Relaxed structures from a DFT study of Al on Ti's site next to a vacancy of O in TiO2 (I41/amd)

They can include metastable forms and reference structures, such as a clean host or a free molecule. Learned potentials proposed many of the starting structures, and made any amorphous part.

A periodic cell (AlO107Ti53, charge +2, net moment 1 μB), relaxed in HSE06:
161
Lattice="-3.7593 7.5187 9.5863 -7.5187 3.7593 -9.5863 -13.1577 -1.8797 4.7931" pbc="T T T"
Ti -9.388 3.773 -7.201
O -11.288 3.659 -6.801
O -7.534 3.768 -6.756
O -13.122 3.843 -5.199
O -9.446 3.837 -5.199
Ti -11.29 3.486 -4.877
Ti -15.031 3.786 -4.789
Ti -7.536 3.776 -4.787
O -11.303 1.781 -4.447
O -18.768 1.886 -4.367
O -15.018 1.887 -4.391
O -7.558 1.89 -4.379
O -3.749 1.885 -4.369
O -7.535 5.653 -4.369
O -11.287 6.292 -3.828
O -11.272 3.697 -2.919
O -18.791 3.76 -2.808
O -15.032 3.765 -2.814
O -7.539 3.767 -2.814
Ti -18.795 1.896 -2.389
Ti -15.043 1.916 -2.401
Ti -7.526 1.884 -2.408
Ti -3.76 1.888 -2.4
Ti -7.53 5.643 -2.392
Ti -15.025 5.663 -2.387
Ti -11.278 1.756 -2.35
Ti -11.273 5.386 -2.286
O -16.923 1.875 -1.978
O -13.161 1.887 -1.994
O -9.41 1.865 -1.991
O -5.646 1.882 -1.985
O -16.909 5.636 -1.979
O -13.149 5.634 -1.939
O -9.406 5.651 -1.94
O -18.808 1.888 -0.411
O -15.041 1.893 -0.431
O -11.283 1.854 -0.445
O -7.53 1.864 -0.425
O -3.77 1.87 -0.419
O -15.039 5.64 -0.408
O -11.274 5.634 -0.367
O -7.521 5.642 -0.411
O -18.797 5.674 -0.423
O -11.272 9.478 -0.415
Ti -16.934 1.881 0.003
Ti -13.186 1.916 -0.007
Ti -9.38 1.876 0.011
Ti -5.638 1.879 -0.018
Ti -1.897 1.866 -0.01
Ti -20.672 5.647 -0.018
Ti -16.929 5.634 -0.014
Ti -5.646 5.634 -0.01
Ti -13.181 5.654 0.022
Ti -9.381 5.652 0.035
Ti -13.143 9.388 0.017
Ti -9.423 9.397 0.042
O -13.166 0.011 0.394
O -9.408 -0.016 0.429
O -5.638 -0.01 0.421
O -1.882 0.008 0.429
O -16.912 3.767 0.416
O -13.154 3.767 0.408
O -9.409 3.752 0.42
O -5.661 3.751 0.402
O -16.835 7.526 0.387
O -13.136 7.525 0.431
O -9.391 7.526 0.439
O -16.938 1.889 1.972
O -13.16 1.903 1.957
O -9.398 1.87 1.97
O -5.623 1.873 1.971
O -1.916 1.879 1.984
O -20.654 5.65 1.981
O -13.153 5.642 1.989
O -9.382 5.641 1.998
O -5.672 5.639 1.967
O -16.999 5.655 1.974
O -16.99 9.38 1.989
O -13.129 9.395 1.991
O -9.413 9.403 1.981
Ti -16.808 7.529 2.337
Ti -9.401 -0.008 2.403
Ti -5.659 0.005 2.373
Ti -13.153 0.063 2.447
Ti -9.412 3.748 2.393
Ti -5.683 3.743 2.374
Ti -16.938 3.761 2.391
Ti -13.156 3.779 2.405
Ti -20.9 7.507 2.362
Ti -13.087 7.528 2.407
Ti -9.366 7.515 2.421
O -18.825 7.524 2.637
O -11.263 0.03 2.831
O -7.509 0.003 2.827
O -15.046 0.053 2.831
O -7.539 3.733 2.799
O -18.813 3.755 2.813
O -15.051 3.775 2.806
O -11.282 3.759 2.816
O -3.77 3.812 2.771
O -22.67 7.455 2.777
O -15.018 7.49 2.799
O -11.262 7.515 2.829
O -7.509 7.538 2.834
O -5.665 3.819 4.323
O -20.683 7.521 4.307
O -16.964 7.479 4.312
O -13.153 0.007 4.383
O -9.383 0.009 4.386
O -16.928 3.74 4.366
O -13.163 3.753 4.365
O -9.402 3.761 4.372
O -13.165 7.477 4.376
O -9.395 7.529 4.393
Ti -3.774 3.968 4.668
Ti -11.258 0.002 4.805
Ti -15.048 3.705 4.764
Ti -11.276 3.762 4.792
Ti -7.527 3.773 4.789
Ti -15.055 7.372 4.757
Ti -11.279 7.514 4.816
Ti -7.518 7.516 4.817
Ti -18.813 7.515 4.869
O -15.037 1.869 5.199
O -11.267 1.884 5.217
O -7.507 1.892 5.221
O -18.805 5.637 5.205
O -15.069 5.596 5.209
O -11.273 5.637 5.218
O -7.526 5.642 5.223
O -3.777 5.571 5.499
O -15.013 3.747 6.765
O -11.283 3.764 6.773
O -7.504 3.761 6.776
O -18.797 7.517 6.75
O -15.064 7.479 6.755
O -11.276 7.52 6.771
O -7.48 7.523 6.783
Ti -15.007 1.863 7.186
Ti -11.264 1.888 7.18
Ti -18.783 5.597 7.203
Ti -15.042 5.57 7.236
Ti -11.256 5.633 7.193
Ti -7.43 5.64 7.201
Al -3.795 5.942 7.324
O -13.143 1.852 7.591
O -16.926 5.598 7.636
O -9.39 5.647 7.614
O -5.582 5.59 7.603
O -13.165 5.651 7.626
O -15.029 1.924 9.118
O -18.785 5.601 9.185
O -15.061 5.602 9.185
O -11.275 5.611 9.174
O -7.486 5.66 9.157
Ti -9.392 5.637 9.544
Ti -13.145 5.634 9.581
Ti -16.931 5.714 9.646
O -13.222 3.759 9.986
O -13.153 5.622 11.585
O -16.928 5.751 11.6

A periodic cell (AlO107Ti53, charge +1), relaxed in HSE06:
161
Lattice="-3.7593 7.5187 9.5863 -7.5187 3.7593 -9.5863 -13.1577 -1.8797 4.7931" pbc="T T T"
Ti -9.397 3.782 -7.152
O -11.281 3.742 -6.767
O -7.512 3.783 -6.754
O -13.164 3.744 -5.21
O -9.398 3.751 -5.201
Ti -11.29 3.72 -4.805
Ti -15.039 3.762 -4.785
Ti -7.51 3.755 -4.778
O -18.807 1.883 -4.354
O -15.054 1.869 -4.38
O -11.28 1.858 -4.387
O -7.518 1.878 -4.372
O -3.745 1.87 -4.369
O -11.281 5.626 -4.401
O -7.52 5.639 -4.367
O -11.276 3.729 -2.832
O -18.779 3.761 -2.787
O -15.057 3.755 -2.817
O -7.512 3.751 -2.812
O -11.272 7.412 -2.785
Ti -15.051 1.848 -2.428
Ti -11.264 1.837 -2.415
Ti -18.799 1.877 -2.375
Ti -7.51 1.876 -2.393
Ti -3.756 1.869 -2.388
Ti -15.055 5.632 -2.409
Ti -11.262 5.573 -2.364
Ti -7.52 5.637 -2.4
O -16.904 1.869 -1.963
O -13.161 1.937 -2.008
O -9.411 1.872 -1.969
O -5.637 1.879 -1.97
O -13.167 5.625 -1.976
O -9.391 5.584 -1.968
O -16.922 5.652 -1.979
O -14.996 1.793 -0.406
O -11.319 1.793 -0.413
O -18.783 1.869 -0.403
O -7.529 1.873 -0.414
O -3.768 1.863 -0.405
O -18.797 5.636 -0.407
O -7.518 5.621 -0.417
O -15.044 5.677 -0.423
O -11.277 5.66 -0.421
O -11.276 9.345 -0.432
Ti -13.163 2.145 -0.086
Ti -16.903 1.865 0.009
Ti -9.405 1.863 0.004
Ti -5.646 1.877 0.011
Ti -1.908 1.897 0.036
Ti -20.678 5.646 0.017
Ti -16.919 5.647 0.002
Ti -9.39 5.634 0.009
Ti -5.649 5.63 -0.01
Ti -13.177 5.778 -0.05
Ti -9.421 9.411 0.013
Ti -13.138 9.465 -0.004
O -13.162 3.846 0.347
O -9.405 -0.011 0.42
O -5.641 -0.002 0.423
O -1.856 0.02 0.443
O -9.429 3.743 0.42
O -16.877 3.751 0.409
O -5.629 3.752 0.423
O -16.913 7.528 0.41
O -9.389 7.512 0.42
O -13.17 7.562 0.418
O -13.151 1.932 1.87
O -16.913 1.873 1.978
O -9.408 1.869 1.978
O -5.627 1.881 1.987
O -1.912 1.896 2.014
O -20.723 5.64 1.989
O -16.929 5.639 1.967
O -9.392 5.627 1.977
O -5.666 5.635 1.956
O -13.159 5.667 1.968
O -16.921 9.399 1.973
O -13.139 9.419 1.991
O -9.422 9.402 1.98
Ti -9.404 -0.013 2.404
Ti -5.65 -0.009 2.394
Ti -9.388 3.746 2.395
Ti -16.921 3.76 2.379
Ti -5.631 3.762 2.4
Ti -13.149 3.879 2.442
Ti -20.786 7.528 2.397
Ti -16.962 7.531 2.383
Ti -9.408 7.513 2.385
Ti -13.164 7.577 2.427
Ti -13.155 0.25 2.517
O -7.527 -0.001 2.817
O -7.511 3.749 2.826
O -18.798 3.757 2.804
O -15.032 3.756 2.801
O -11.277 3.76 2.809
O -18.818 7.525 2.805
O -15.045 7.526 2.81
O -11.281 7.516 2.816
O -7.536 7.54 2.793
O -22.625 7.57 2.79
O -15.033 0.021 2.867
O -11.286 0.009 2.866
O -3.763 3.811 2.852
O -13.155 3.769 4.348
O -13.16 0.022 4.438
O -9.394 -0.005 4.387
O -16.916 3.76 4.364
O -9.398 3.752 4.376
O -5.627 3.793 4.396
O -20.716 7.522 4.35
O -16.934 7.51 4.362
O -13.16 7.526 4.37
O -9.397 7.516 4.37
Ti -18.815 7.508 4.745
Ti -11.257 -0.004 4.834
Ti -3.764 3.69 4.85
Ti -15.063 3.753 4.784
Ti -11.252 3.758 4.805
Ti -7.508 3.773 4.803
Ti -15.058 7.496 4.757
Ti -11.266 7.517 4.792
Ti -7.518 7.516 4.782
O -15.051 1.885 5.225
O -11.281 1.884 5.227
O -7.514 1.882 5.213
O -18.822 5.637 5.179
O -15.027 5.632 5.183
O -11.268 5.638 5.208
O -7.523 5.642 5.211
O -3.765 5.708 5.493
O -15.01 3.761 6.755
O -11.277 3.763 6.772
O -7.485 3.766 6.774
O -18.785 7.51 6.755
O -15.061 7.506 6.758
O -11.263 7.522 6.767
O -7.496 7.525 6.766
Ti -15.047 1.898 7.218
Ti -11.287 1.886 7.205
Ti -18.83 5.637 7.155
Ti -14.983 5.634 7.169
Ti -11.23 5.645 7.187
Ti -7.429 5.645 7.191
Al -3.76 5.342 7.316
O -13.167 1.877 7.63
O -16.917 5.587 7.558
O -9.375 5.643 7.608
O -13.133 5.663 7.589
O -5.573 5.695 7.59
O -18.814 5.578 9.108
O -15.017 5.577 9.112
O -7.483 5.661 9.149
O -15.055 1.918 9.195
O -11.265 5.638 9.161
Ti -16.92 5.43 9.453
Ti -13.148 5.634 9.572
Ti -9.386 5.643 9.562
O -13.149 3.761 10.006
O -16.92 6.845 10.569
O -13.185 5.645 11.558

A periodic cell (AlO107Ti53, charge +2, net moment 1 μB), relaxed in DD-r2SCAN (16.6% exact exchange):
161
Lattice="-3.7584 7.5168 9.5413 -7.5168 3.7584 -9.5413 -13.1544 -1.8792 4.7706" pbc="T T T"
Ti -9.387 3.777 -7.154
O -11.284 3.683 -6.749
O -7.531 3.776 -6.723
O -13.125 3.848 -5.156
O -9.435 3.845 -5.155
Ti -11.286 3.55 -4.82
Ti -15.03 3.791 -4.759
Ti -7.53 3.782 -4.756
O -11.297 1.821 -4.411
O -15.021 1.893 -4.369
O -7.548 1.897 -4.355
O -3.741 1.888 -4.351
O -18.765 1.891 -4.347
O -7.521 5.659 -4.349
O -11.284 6.117 -3.949
O -11.267 3.692 -2.842
O -18.785 3.766 -2.784
O -15.012 3.773 -2.785
O -7.552 3.775 -2.783
Ti -18.79 1.901 -2.371
Ti -15.037 1.92 -2.382
Ti -7.523 1.89 -2.387
Ti -3.758 1.892 -2.384
Ti -15.015 5.67 -2.373
Ti -7.53 5.652 -2.376
Ti -11.275 1.759 -2.328
Ti -11.268 5.393 -2.291
O -16.915 1.883 -1.97
O -13.157 1.883 -1.98
O -9.406 1.86 -1.976
O -5.643 1.889 -1.977
O -16.9 5.641 -1.973
O -13.132 5.686 -1.943
O -9.414 5.705 -1.945
O -11.28 1.849 -0.42
O -18.799 1.892 -0.396
O -15.036 1.895 -0.414
O -7.524 1.87 -0.407
O -3.766 1.877 -0.406
O -15.026 5.638 -0.4
O -11.27 5.633 -0.357
O -7.524 5.641 -0.404
O -18.786 5.682 -0.412
O -11.269 9.478 -0.403
Ti -16.925 1.885 0.009
Ti -13.18 1.914 0.003
Ti -9.377 1.88 0.018
Ti -5.634 1.883 -0.011
Ti -1.893 1.874 -0.004
Ti -16.918 5.64 -0.009
Ti -5.646 5.637 -0.008
Ti -20.66 5.652 -0.013
Ti -13.168 5.662 0.028
Ti -9.385 5.66 0.038
Ti -13.139 9.395 0.023
Ti -9.421 9.402 0.047
O -13.164 0 0.393
O -9.403 -0.013 0.427
O -5.633 -0.003 0.422
O -1.882 0.013 0.43
O -16.906 3.773 0.413
O -13.147 3.769 0.402
O -9.408 3.758 0.412
O -5.657 3.756 0.398
O -16.822 7.53 0.386
O -13.132 7.531 0.433
O -9.389 7.531 0.439
O -16.93 1.894 1.975
O -13.158 1.901 1.96
O -9.396 1.875 1.974
O -5.621 1.88 1.975
O -1.913 1.887 1.986
O -13.149 5.647 1.99
O -9.381 5.647 1.997
O -5.675 5.643 1.967
O -20.631 5.658 1.983
O -16.995 5.661 1.978
O -16.982 9.386 1.993
O -13.129 9.402 1.999
O -9.41 9.407 1.987
Ti -16.8 7.534 2.335
Ti -9.398 -0.004 2.397
Ti -5.655 0.011 2.375
Ti -13.15 0.055 2.432
Ti -5.689 3.75 2.367
Ti -16.933 3.767 2.383
Ti -13.155 3.782 2.393
Ti -9.415 3.754 2.383
Ti -20.892 7.51 2.358
Ti -13.086 7.534 2.405
Ti -9.364 7.521 2.417
O -18.819 7.529 2.624
O -11.262 0.028 2.813
O -7.507 0.01 2.814
O -15.039 0.05 2.813
O -7.539 3.741 2.781
O -18.808 3.756 2.797
O -15.047 3.781 2.788
O -11.281 3.763 2.797
O -3.766 3.825 2.758
O -22.663 7.447 2.769
O -15.011 7.499 2.788
O -11.259 7.519 2.817
O -7.505 7.544 2.821
O -5.666 3.808 4.316
O -20.677 7.527 4.301
O -16.956 7.496 4.307
O -13.15 0.008 4.372
O -9.383 0.014 4.376
O -16.923 3.747 4.358
O -13.16 3.761 4.354
O -9.403 3.769 4.359
O -13.162 7.494 4.374
O -9.391 7.532 4.386
Ti -3.77 3.915 4.64
Ti -15.043 3.72 4.746
Ti -15.05 7.402 4.749
Ti -11.259 0.008 4.786
Ti -11.276 3.769 4.774
Ti -7.529 3.778 4.771
Ti -11.274 7.521 4.801
Ti -7.513 7.518 4.799
Ti -18.809 7.519 4.852
O -15.03 1.876 5.171
O -11.266 1.89 5.188
O -7.514 1.898 5.195
O -18.8 5.641 5.175
O -15.064 5.61 5.18
O -11.273 5.644 5.192
O -7.523 5.645 5.195
O -3.773 5.518 5.489
O -15.003 3.754 6.74
O -18.789 7.519 6.733
O -15.062 7.483 6.734
O -11.277 3.77 6.75
O -7.512 3.769 6.754
O -11.271 7.525 6.754
O -7.476 7.526 6.763
Ti -11.253 1.894 7.148
Ti -14.993 1.869 7.154
Ti -18.776 5.6 7.174
Ti -15.039 5.574 7.201
Ti -11.253 5.639 7.165
Ti -7.43 5.644 7.173
Al -3.793 5.924 7.293
O -13.134 1.862 7.552
O -16.919 5.596 7.597
O -5.58 5.586 7.57
O -13.161 5.659 7.589
O -9.386 5.654 7.577
O -15.019 1.914 9.088
O -11.27 5.611 9.143
O -7.484 5.667 9.128
O -18.776 5.587 9.154
O -15.058 5.594 9.155
Ti -13.141 5.637 9.541
Ti -9.386 5.644 9.507
Ti -16.922 5.695 9.611
O -13.22 3.763 9.938
O -13.147 5.623 11.544
O -16.922 5.731 11.553

A periodic cell (AlO107Ti53, charge +1), relaxed in DD-r2SCAN (16.6% exact exchange):
161
Lattice="-3.7584 7.5168 9.5413 -7.5168 3.7584 -9.5413 -13.1544 -1.8792 4.7706" pbc="T T T"
Ti -9.395 3.781 -7.118
O -11.278 3.74 -6.739
O -7.511 3.782 -6.727
O -13.16 3.746 -5.178
O -9.397 3.753 -5.166
Ti -11.288 3.726 -4.778
Ti -15.035 3.76 -4.763
Ti -7.51 3.755 -4.754
O -15.051 1.87 -4.363
O -11.279 1.862 -4.369
O -7.518 1.877 -4.357
O -3.75 1.869 -4.354
O -11.278 5.636 -4.383
O -7.522 5.639 -4.352
O -18.802 1.881 -4.337
O -11.276 3.733 -2.809
O -18.773 3.758 -2.768
O -15.05 3.751 -2.794
O -7.511 3.751 -2.79
O -11.27 7.426 -2.764
Ti -15.046 1.849 -2.409
Ti -11.262 1.84 -2.399
Ti -18.794 1.875 -2.36
Ti -7.508 1.876 -2.379
Ti -3.753 1.866 -2.376
Ti -15.048 5.629 -2.395
Ti -11.261 5.579 -2.356
Ti -7.52 5.636 -2.387
O -16.9 1.867 -1.958
O -13.157 1.925 -1.989
O -9.407 1.874 -1.964
O -5.634 1.879 -1.967
O -13.161 5.622 -1.972
O -9.391 5.587 -1.965
O -16.916 5.65 -1.975
O -14.997 1.789 -0.392
O -11.309 1.789 -0.399
O -18.78 1.869 -0.391
O -7.523 1.873 -0.403
O -3.761 1.867 -0.4
O -18.792 5.633 -0.398
O -7.517 5.618 -0.408
O -15.038 5.663 -0.412
O -11.275 5.651 -0.41
O -11.273 9.343 -0.424
Ti -13.157 2.099 -0.063
Ti -16.9 1.863 0.013
Ti -9.4 1.862 0.007
Ti -5.641 1.878 0.01
Ti -1.9 1.892 0.035
Ti -20.672 5.645 0.017
Ti -16.913 5.643 0.003
Ti -9.388 5.631 0.011
Ti -5.647 5.628 -0.009
Ti -13.17 5.757 -0.043
Ti -9.418 9.407 0.014
Ti -13.132 9.456 -0.003
O -9.394 -0.011 0.413
O -5.634 -0.001 0.414
O -1.854 0.018 0.438
O -16.877 3.748 0.404
O -9.422 3.741 0.414
O -13.156 3.818 0.35
O -5.624 3.752 0.416
O -16.905 7.523 0.402
O -9.388 7.509 0.411
O -13.166 7.553 0.408
O -13.147 1.941 1.908
O -16.897 1.87 1.98
O -9.417 1.866 1.98
O -5.621 1.881 1.986
O -1.913 1.895 2.011
O -20.718 5.639 1.988
O -16.924 5.637 1.966
O -9.388 5.625 1.977
O -5.669 5.634 1.955
O -13.157 5.664 1.963
O -16.917 9.397 1.971
O -13.136 9.415 1.988
O -9.422 9.398 1.98
Ti -9.402 -0.016 2.393
Ti -5.647 -0.008 2.383
Ti -9.385 3.745 2.387
Ti -16.916 3.759 2.372
Ti -5.627 3.762 2.391
Ti -13.145 3.879 2.435
Ti -20.777 7.526 2.387
Ti -16.957 7.527 2.373
Ti -9.411 7.51 2.375
Ti -13.164 7.573 2.411
Ti -13.151 0.248 2.489
O -15.019 -0.015 2.839
O -11.291 -0.028 2.838
O -7.524 -0.001 2.798
O -7.508 3.741 2.808
O -18.793 3.755 2.784
O -15.028 3.761 2.786
O -11.272 3.766 2.795
O -3.761 3.816 2.833
O -18.814 7.521 2.785
O -15.042 7.524 2.79
O -11.281 7.51 2.796
O -7.536 7.537 2.773
O -22.62 7.576 2.775
O -13.151 3.772 4.342
O -20.709 7.519 4.339
O -16.93 7.51 4.349
O -13.155 0.026 4.421
O -9.395 0 4.37
O -9.393 3.749 4.366
O -16.913 3.76 4.353
O -5.623 3.803 4.385
O -13.158 7.523 4.357
O -9.397 7.515 4.355
Ti -18.81 7.508 4.726
Ti -15.055 7.497 4.738
Ti -11.259 -0.007 4.811
Ti -3.762 3.709 4.833
Ti -15.057 3.752 4.764
Ti -11.25 3.755 4.785
Ti -7.506 3.77 4.783
Ti -11.268 7.515 4.771
Ti -7.52 7.513 4.761
O -18.818 5.635 5.15
O -15.046 1.884 5.193
O -11.279 1.881 5.195
O -7.509 1.88 5.185
O -15.024 5.633 5.155
O -11.263 5.637 5.18
O -7.522 5.639 5.181
O -3.761 5.745 5.475
O -15.002 3.76 6.731
O -11.274 3.76 6.749
O -18.78 7.508 6.731
O -15.055 7.506 6.734
O -11.259 7.521 6.744
O -7.501 7.52 6.74
O -7.478 3.763 6.752
Ti -18.834 5.635 7.122
Ti -14.971 5.634 7.136
Ti -15.044 1.899 7.184
Ti -11.283 1.883 7.171
Ti -11.221 5.643 7.153
Ti -7.425 5.642 7.158
Al -3.757 5.355 7.282
O -16.912 5.582 7.517
O -13.126 5.66 7.546
O -13.164 1.872 7.588
O -9.368 5.639 7.565
O -5.568 5.702 7.55
O -18.812 5.584 9.074
O -15.009 5.584 9.078
O -11.258 5.636 9.125
O -7.48 5.657 9.115
O -15.052 1.929 9.16
Ti -16.914 5.47 9.398
Ti -13.139 5.632 9.528
Ti -9.379 5.64 9.519
O -13.143 3.76 9.952
O -16.914 6.987 10.4
O -13.171 5.64 11.51

A periodic cell (AlO107Ti53, charge +2, net moment 1 μB), relaxed in r2SCAN:
161
Lattice="-3.7774 7.5549 9.5809 -7.5549 3.7774 -9.5809 -13.221 -1.8887 4.7904" pbc="T T T"
Ti -9.436 3.796 -7.183
O -11.342 3.7 -6.779
O -7.57 3.795 -6.754
O -13.192 3.872 -5.172
O -9.483 3.868 -5.173
Ti -11.344 3.569 -4.837
Ti -15.105 3.808 -4.775
Ti -7.571 3.803 -4.776
O -11.354 1.829 -4.433
O -18.86 1.9 -4.368
O -15.096 1.902 -4.391
O -7.588 1.907 -4.378
O -3.761 1.897 -4.374
O -7.561 5.689 -4.37
O -11.34 6.143 -3.973
O -11.322 3.709 -2.849
O -18.881 3.785 -2.792
O -15.088 3.791 -2.792
O -7.592 3.793 -2.791
Ti -18.885 1.909 -2.381
Ti -15.112 1.923 -2.392
Ti -7.561 1.897 -2.398
Ti -3.776 1.899 -2.395
Ti -15.089 5.698 -2.384
Ti -7.567 5.677 -2.385
Ti -11.332 1.764 -2.337
Ti -11.324 5.42 -2.304
O -17.002 1.892 -1.982
O -13.224 1.892 -1.992
O -9.452 1.869 -1.987
O -5.672 1.898 -1.989
O -16.985 5.671 -1.984
O -13.198 5.718 -1.956
O -9.461 5.741 -1.958
O -18.895 1.903 -0.393
O -15.112 1.902 -0.413
O -11.337 1.856 -0.418
O -7.562 1.875 -0.405
O -3.785 1.885 -0.405
O -18.88 5.707 -0.411
O -15.102 5.668 -0.398
O -11.327 5.663 -0.357
O -7.563 5.666 -0.402
O -11.325 9.522 -0.41
Ti -17.012 1.895 0.009
Ti -13.247 1.926 0.002
Ti -9.425 1.89 0.018
Ti -5.663 1.893 -0.012
Ti -1.904 1.883 -0.004
Ti -20.764 5.683 -0.014
Ti -17.003 5.671 -0.011
Ti -13.233 5.692 0.027
Ti -9.433 5.69 0.038
Ti -5.675 5.668 -0.005
Ti -13.202 9.443 0.024
Ti -9.466 9.449 0.043
O -13.23 -0.001 0.39
O -9.453 -0.013 0.426
O -5.656 -0.004 0.422
O -1.89 0.013 0.428
O -16.988 3.792 0.411
O -13.213 3.788 0.399
O -9.456 3.777 0.408
O -5.685 3.775 0.396
O -16.916 7.569 0.389
O -13.2 7.569 0.431
O -9.435 7.569 0.436
O -17.017 1.902 1.986
O -13.225 1.91 1.97
O -9.443 1.886 1.986
O -5.649 1.891 1.986
O -1.925 1.896 1.997
O -20.73 5.685 1.997
O -17.086 5.687 1.993
O -13.219 5.675 2.001
O -9.432 5.676 2.008
O -5.706 5.673 1.977
O -17.074 9.436 2.01
O -13.197 9.449 2.01
O -9.463 9.455 1.999
Ti -9.442 -0.001 2.408
Ti -5.684 0.016 2.386
Ti -13.215 0.053 2.444
Ti -17.021 3.782 2.394
Ti -13.222 3.801 2.403
Ti -9.463 3.775 2.392
Ti -5.718 3.772 2.377
Ti -20.97 7.549 2.377
Ti -16.92 7.573 2.353
Ti -13.166 7.571 2.416
Ti -9.416 7.56 2.427
O -18.912 7.569 2.661
O -11.318 0.028 2.82
O -7.545 0.014 2.823
O -15.115 0.051 2.82
O -18.903 3.773 2.804
O -15.124 3.801 2.795
O -11.339 3.783 2.803
O -7.577 3.762 2.788
O -3.785 3.847 2.765
O -22.765 7.491 2.778
O -15.098 7.537 2.797
O -11.321 7.557 2.824
O -7.545 7.584 2.829
O -5.695 3.827 4.337
O -17.04 7.533 4.339
O -20.785 7.565 4.332
O -13.216 0.007 4.393
O -9.43 0.015 4.399
O -17.01 3.765 4.38
O -13.227 3.779 4.374
O -9.451 3.788 4.379
O -13.231 7.532 4.394
O -9.44 7.57 4.407
Ti -3.788 3.934 4.657
Ti -11.314 0.007 4.806
Ti -15.12 3.739 4.765
Ti -11.334 3.789 4.793
Ti -7.568 3.797 4.79
Ti -15.129 7.439 4.762
Ti -11.334 7.561 4.816
Ti -7.553 7.556 4.816
Ti -18.903 7.558 4.861
O -15.106 1.885 5.19
O -11.323 1.899 5.206
O -7.553 1.909 5.214
O -15.14 5.637 5.198
O -18.896 5.67 5.191
O -11.331 5.673 5.209
O -7.562 5.674 5.213
O -3.789 5.542 5.515
O -15.077 3.773 6.77
O -11.334 3.789 6.781
O -7.551 3.788 6.785
O -15.138 7.519 6.765
O -18.884 7.557 6.766
O -11.328 7.563 6.784
O -7.514 7.563 6.794
Ti -15.068 1.878 7.184
Ti -11.309 1.903 7.177
Ti -18.871 5.635 7.204
Ti -15.115 5.602 7.231
Ti -11.307 5.668 7.193
Ti -7.457 5.671 7.202
Al -3.801 5.952 7.321
O -13.2 1.873 7.58
O -17.005 5.623 7.625
O -5.603 5.615 7.593
O -13.227 5.688 7.618
O -9.433 5.684 7.605
O -15.093 1.925 9.131
O -18.872 5.614 9.194
O -15.133 5.618 9.197
O -11.326 5.644 9.185
O -7.519 5.693 9.167
Ti -9.433 5.672 9.541
Ti -13.206 5.665 9.577
Ti -17.008 5.726 9.65
O -13.274 3.782 9.98
O -13.206 5.655 11.599
O -17.007 5.758 11.604
